Relaxed surfaces of ScP2Hf (P4/nmm)

Miller indices refer to the conventional cell with roughly a = 3.7 Å, c = 10.5 Å. A slab's termination, or an adsorbate's site, needn't be the most stable one. Unless it was free, the lattice is the bulk crystal's, which may come from another functional.

A (110) slab (8 Hf, 16 P and 8 Sc atoms), relaxed in RPBE:
32
Lattice="5.3051 0 0 0 10.625 0 0 0 22.9577" pbc="T T F"
P 2.653 1.364 7.352
P 0 4.012 7.399
P 2.653 6.613 7.399
P 0 9.261 7.352
Sc 0 1.326 7.607
Sc 2.653 9.299 7.607
Hf 2.653 3.97 7.73
Hf 0 6.655 7.73
Sc 2.653 1.308 10.137
Sc 0 9.317 10.137
P 0 1.343 10.168
Hf 0 3.984 10.173
P 2.653 3.974 10.201
Hf 2.653 6.641 10.173
P 0 6.651 10.201
P 2.653 9.282 10.168
Sc 0 1.308 12.82
P 2.653 1.343 12.79
P 0 3.974 12.757
Hf 2.653 3.984 12.784
Hf 0 6.641 12.784
P 2.653 6.651 12.757
P 0 9.282 12.79
Sc 2.653 9.317 12.82
Hf 0 3.97 15.228
Hf 2.653 6.655 15.228
Sc 2.653 1.326 15.351
Sc 0 9.299 15.351
P 0 1.364 15.606
P 2.653 4.012 15.559
P 0 6.613 15.559
P 2.653 9.261 15.606

A (110) slab with H added as an adsorbate (1 H, 16 Hf, 32 P and 16 Sc atoms), relaxed in RPBE with the first 32 atoms held:
65
Lattice="10.6102 0 0 0 10.625 0 0 0 22.9577" pbc="T T F"
P 2.653 1.364 6.102
P 7.958 1.364 6.102
P 0 4.012 6.149
P 5.305 4.012 6.149
P 2.653 6.613 6.149
P 7.958 6.613 6.149
P 0 9.261 6.102
P 5.305 9.261 6.102
Sc 0 1.326 6.357
Sc 5.305 1.326 6.357
Sc 2.653 9.299 6.357
Sc 7.958 9.299 6.357
Hf 2.653 3.97 6.48
Hf 7.958 3.97 6.48
Hf 0 6.655 6.48
Hf 5.305 6.655 6.48
P 0 1.343 8.918
Sc 2.653 1.308 8.887
P 5.305 1.343 8.918
Sc 7.958 1.308 8.887
Hf 0 3.984 8.923
Hf 5.305 3.984 8.923
Hf 2.653 6.641 8.923
Hf 7.958 6.641 8.923
Sc 0 9.317 8.887
P 2.653 9.282 8.918
Sc 5.305 9.317 8.887
P 7.958 9.282 8.918
P 2.653 3.974 8.951
P 7.958 3.974 8.951
P 0 6.651 8.951
P 5.305 6.651 8.951
P 0 3.981 11.505
Hf 2.688 3.973 11.547
Hf 7.922 3.973 11.547
Hf 0 6.649 11.54
P 2.653 6.644 11.513
P 7.957 6.644 11.513
P 0 9.284 11.545
P 5.305 9.284 11.536
Sc 0 1.31 11.575
P 2.654 1.341 11.552
Sc 5.305 1.327 11.587
P 7.956 1.341 11.552
P 5.305 3.983 11.558
Hf 5.305 6.632 11.552
Sc 2.657 9.317 11.574
Sc 7.954 9.317 11.574
Hf 0 3.968 13.975
Hf 2.656 6.656 13.989
Hf 7.954 6.656 13.989
Sc 2.655 1.318 14.121
Sc 7.955 1.318 14.121
Sc 0 9.3 14.11
Sc 5.305 9.302 14.097
Hf 5.305 3.955 14.225
P 2.627 4.01 14.303
P 7.983 4.01 14.303
P 0 6.614 14.3
P 5.305 6.64 14.282
P 5.305 1.323 14.351
P 0 1.362 14.355
P 2.651 9.257 14.358
P 7.96 9.257 14.358
H 5.304 4.116 16.09

A (110) slab with H added as an adsorbate (1 H, 16 Hf, 32 P and 16 Sc atoms), relaxed in RPBE with the first 32 atoms held:
65
Lattice="10.6102 0 0 0 10.625 0 0 0 22.9577" pbc="T T F"
P 2.653 1.364 6.102
P 7.958 1.364 6.102
P 0 4.012 6.149
P 5.305 4.012 6.149
P 2.653 6.613 6.149
P 7.958 6.613 6.149
P 0 9.261 6.102
P 5.305 9.261 6.102
Sc 0 1.326 6.357
Sc 5.305 1.326 6.357
Sc 2.653 9.299 6.357
Sc 7.958 9.299 6.357
Hf 2.653 3.97 6.48
Hf 7.958 3.97 6.48
Hf 0 6.655 6.48
Hf 5.305 6.655 6.48
P 0 1.343 8.918
Sc 2.653 1.308 8.887
P 5.305 1.343 8.918
Sc 7.958 1.308 8.887
Hf 0 3.984 8.923
Hf 5.305 3.984 8.923
Hf 2.653 6.641 8.923
Hf 7.958 6.641 8.923
Sc 0 9.317 8.887
P 2.653 9.282 8.918
Sc 5.305 9.317 8.887
P 7.958 9.282 8.918
P 2.653 3.974 8.951
P 7.958 3.974 8.951
P 0 6.651 8.951
P 5.305 6.651 8.951
P 2.653 1.34 11.548
P 7.958 1.343 11.542
Hf 2.653 3.999 11.544
P 5.307 3.981 11.506
Hf 7.958 3.977 11.541
P 10.609 3.981 11.506
Hf 0.002 6.649 11.547
Hf 5.303 6.649 11.547
P 7.958 6.647 11.508
P 2.653 6.658 11.506
Sc 2.653 9.322 11.486
Sc 5.307 1.309 11.576
Sc 10.608 1.309 11.576
P 0.012 9.287 11.551
P 5.293 9.287 11.551
Sc 7.958 9.319 11.572
Hf 5.322 3.978 13.975
Hf 10.593 3.978 13.975
Hf 2.653 6.575 13.969
Hf 7.958 6.647 13.978
Sc 7.958 1.334 14.105
Sc 2.653 1.396 14.1
Sc 5.362 9.306 14.101
Sc 10.553 9.306 14.101
P 2.653 4.005 14.312
P 7.958 4.01 14.315
P 0 6.616 14.321
P 5.306 6.616 14.321
P 0.002 1.368 14.369
P 5.303 1.368 14.369
P 7.958 9.263 14.376
P 2.653 9.237 14.602
H 2.653 9.34 16.041

A (110) slab with CO added as an adsorbate (1 C, 16 Hf, 1 O, 32 P and 16 Sc atoms), relaxed in RPBE with the first 32 atoms held:
66
Lattice="10.6102 0 0 0 10.625 0 0 0 22.9577" pbc="T T F"
P 2.653 1.364 6.102
P 7.958 1.364 6.102
P 0 4.012 6.149
P 5.305 4.012 6.149
P 2.653 6.613 6.149
P 7.958 6.613 6.149
P 0 9.261 6.102
P 5.305 9.261 6.102
Sc 0 1.326 6.357
Sc 5.305 1.326 6.357
Sc 2.653 9.299 6.357
Sc 7.958 9.299 6.357
Hf 2.653 3.97 6.48
Hf 7.958 3.97 6.48
Hf 0 6.655 6.48
Hf 5.305 6.655 6.48
P 0 1.343 8.918
Sc 2.653 1.308 8.887
P 5.305 1.343 8.918
Sc 7.958 1.308 8.887
Hf 0 3.984 8.923
Hf 5.305 3.984 8.923
Hf 2.653 6.641 8.923
Hf 7.958 6.641 8.923
Sc 0 9.317 8.887
P 2.653 9.282 8.918
Sc 5.305 9.317 8.887
P 7.958 9.282 8.918
P 2.653 3.974 8.951
P 7.958 3.974 8.951
P 0 6.651 8.951
P 5.305 6.651 8.951
P 2.651 1.34 11.547
P 7.958 1.34 11.547
P 0.001 3.977 11.495
P 5.305 3.982 11.51
P 2.653 6.641 11.508
Hf 5.305 6.649 11.538
P 7.958 6.641 11.508
P 0 9.279 11.54
P 5.305 9.283 11.54
Sc 0 1.329 11.592
Sc 5.305 1.309 11.573
Hf 2.615 3.974 11.563
Hf 7.996 3.974 11.565
Hf 0 6.622 11.561
Sc 2.649 9.314 11.573
Sc 7.962 9.314 11.574
Hf 5.306 3.967 13.981
Hf 2.658 6.658 13.979
Hf 7.953 6.658 13.979
Sc 2.659 1.309 14.106
Sc 7.952 1.309 14.107
Hf 0.001 3.965 14.068
Sc 0 9.298 14.099
Sc 5.305 9.3 14.102
P 2.673 4.011 14.307
P 7.937 4.01 14.309
P 0 6.626 14.304
P 5.306 6.614 14.303
P 0.001 1.33 14.357
P 5.305 1.359 14.358
P 2.655 9.257 14.358
P 7.955 9.256 14.359
C 0.002 3.936 16.356
O 0.001 3.919 17.508

A (110) slab with CO added as an adsorbate (1 C, 16 Hf, 1 O, 32 P and 16 Sc atoms), relaxed in RPBE with the first 32 atoms held:
66
Lattice="10.6102 0 0 0 10.625 0 0 0 22.9577" pbc="T T F"
P 2.653 1.364 6.102
P 7.958 1.364 6.102
P 0 4.012 6.149
P 5.305 4.012 6.149
P 2.653 6.613 6.149
P 7.958 6.613 6.149
P 0 9.261 6.102
P 5.305 9.261 6.102
Sc 0 1.326 6.357
Sc 5.305 1.326 6.357
Sc 2.653 9.299 6.357
Sc 7.958 9.299 6.357
Hf 2.653 3.97 6.48
Hf 7.958 3.97 6.48
Hf 0 6.655 6.48
Hf 5.305 6.655 6.48
P 0 1.343 8.918
Sc 2.653 1.308 8.887
P 5.305 1.343 8.918
Sc 7.958 1.308 8.887
Hf 0 3.984 8.923
Hf 5.305 3.984 8.923
Hf 2.653 6.641 8.923
Hf 7.958 6.641 8.923
Sc 0 9.317 8.887
P 2.653 9.282 8.918
Sc 5.305 9.317 8.887
P 7.958 9.282 8.918
P 2.653 3.974 8.951
P 7.958 3.974 8.951
P 0 6.651 8.951
P 5.305 6.651 8.951
P 2.652 1.343 11.543
P 7.958 1.343 11.543
P 0 3.984 11.509
Hf 2.652 3.98 11.542
P 5.305 3.98 11.508
Hf 7.959 3.98 11.542
P 2.652 6.648 11.507
Hf 5.305 6.649 11.541
P 7.958 6.648 11.508
Hf 0 6.666 11.55
P 0 9.287 11.536
P 5.305 9.283 11.542
Sc 0 1.298 11.583
Sc 5.305 1.306 11.575
Sc 2.645 9.319 11.581
Sc 7.965 9.319 11.581
Hf 0 3.977 13.98
Hf 5.305 3.972 13.979
Hf 2.658 6.651 13.977
Hf 7.952 6.651 13.978
Sc 2.657 1.33 14.104
Sc 7.953 1.331 14.104
Sc 5.305 9.303 14.105
Sc 0 9.306 14.165
P 2.654 4.012 14.308
P 7.956 4.012 14.308
P 0 6.611 14.31
P 5.305 6.615 14.308
P 0 1.383 14.357
P 5.305 1.368 14.358
P 2.666 9.26 14.357
P 7.945 9.26 14.357
C 0.003 9.381 16.539
O 0.005 9.434 17.684

A (001) slab (2 Hf, 4 P and 2 Sc atoms), relaxed in RPBE:
8
Lattice="3.7513 0 0 0 3.7513 0 0 0 22.976" pbc="T T F"
P 0.938 0.938 7.346
Hf 2.813 2.813 7.712
Sc 0.938 0.938 10.163
P 2.813 2.813 10.188
P 0.938 0.938 12.788
Sc 2.813 2.813 12.813
Hf 0.938 0.938 15.264
P 2.813 2.813 15.63

A (001) slab with H added as an adsorbate (1 H, 8 Hf, 16 P and 8 Sc atoms), relaxed in RPBE with the first 16 atoms held:
33
Lattice="7.5026 0 0 0 7.5026 0 0 0 22.976" pbc="T T F"
P 0.938 0.938 6.096
P 4.689 0.938 6.096
P 0.938 4.689 6.096
P 4.689 4.689 6.096
Hf 2.813 2.813 6.462
Hf 6.565 2.813 6.462
Hf 2.813 6.565 6.462
Hf 6.565 6.565 6.462
Sc 0.938 0.938 8.913
Sc 4.689 0.938 8.913
P 2.813 2.813 8.938
P 6.565 2.813 8.938
Sc 0.938 4.689 8.913
Sc 4.689 4.689 8.913
P 2.813 6.565 8.938
P 6.565 6.565 8.938
P 4.689 4.689 11.53
P 0.938 0.938 11.569
P 4.689 0.938 11.552
Sc 2.797 2.797 11.568
Sc 6.581 2.797 11.568
P 0.938 4.689 11.552
Sc 2.797 6.581 11.568
Sc 6.581 6.581 11.568
Hf 4.689 0.938 14.034
Hf 0.938 4.689 14.034
Hf 4.689 4.689 14
Hf 0.938 0.938 14.232
P 2.833 2.833 14.371
P 6.545 2.833 14.371
P 2.833 6.545 14.371
P 6.545 6.545 14.371
H 0.938 0.938 16.108

A (001) slab with CO added as an adsorbate (1 C, 8 Hf, 1 O, 16 P and 8 Sc atoms), relaxed in RPBE with the first 16 atoms held:
34
Lattice="7.5026 0 0 0 7.5026 0 0 0 22.976" pbc="T T F"
P 0.938 0.938 6.096
P 4.689 0.938 6.096
P 0.938 4.689 6.096
P 4.689 4.689 6.096
Hf 2.813 2.813 6.462
Hf 6.565 2.813 6.462
Hf 2.813 6.565 6.462
Hf 6.565 6.565 6.462
Sc 0.938 0.938 8.913
Sc 4.689 0.938 8.913
P 2.813 2.813 8.938
P 6.565 2.813 8.938
Sc 0.938 4.689 8.913
Sc 4.689 4.689 8.913
P 2.813 6.565 8.938
P 6.565 6.565 8.938
P 0.938 0.937 11.507
P 4.689 0.937 11.535
P 0.938 4.688 11.535
P 4.689 4.688 11.532
Sc 2.797 2.796 11.574
Sc 6.581 2.796 11.574
Sc 2.797 6.58 11.573
Sc 6.581 6.58 11.573
Hf 4.689 0.936 14.007
Hf 0.938 4.688 14.007
Hf 4.689 4.687 14.006
Hf 0.938 0.936 14.088
P 2.826 2.824 14.382
P 6.552 2.825 14.382
P 2.826 6.551 14.382
P 6.552 6.551 14.382
C 0.936 0.927 16.389
O 0.935 0.92 17.54
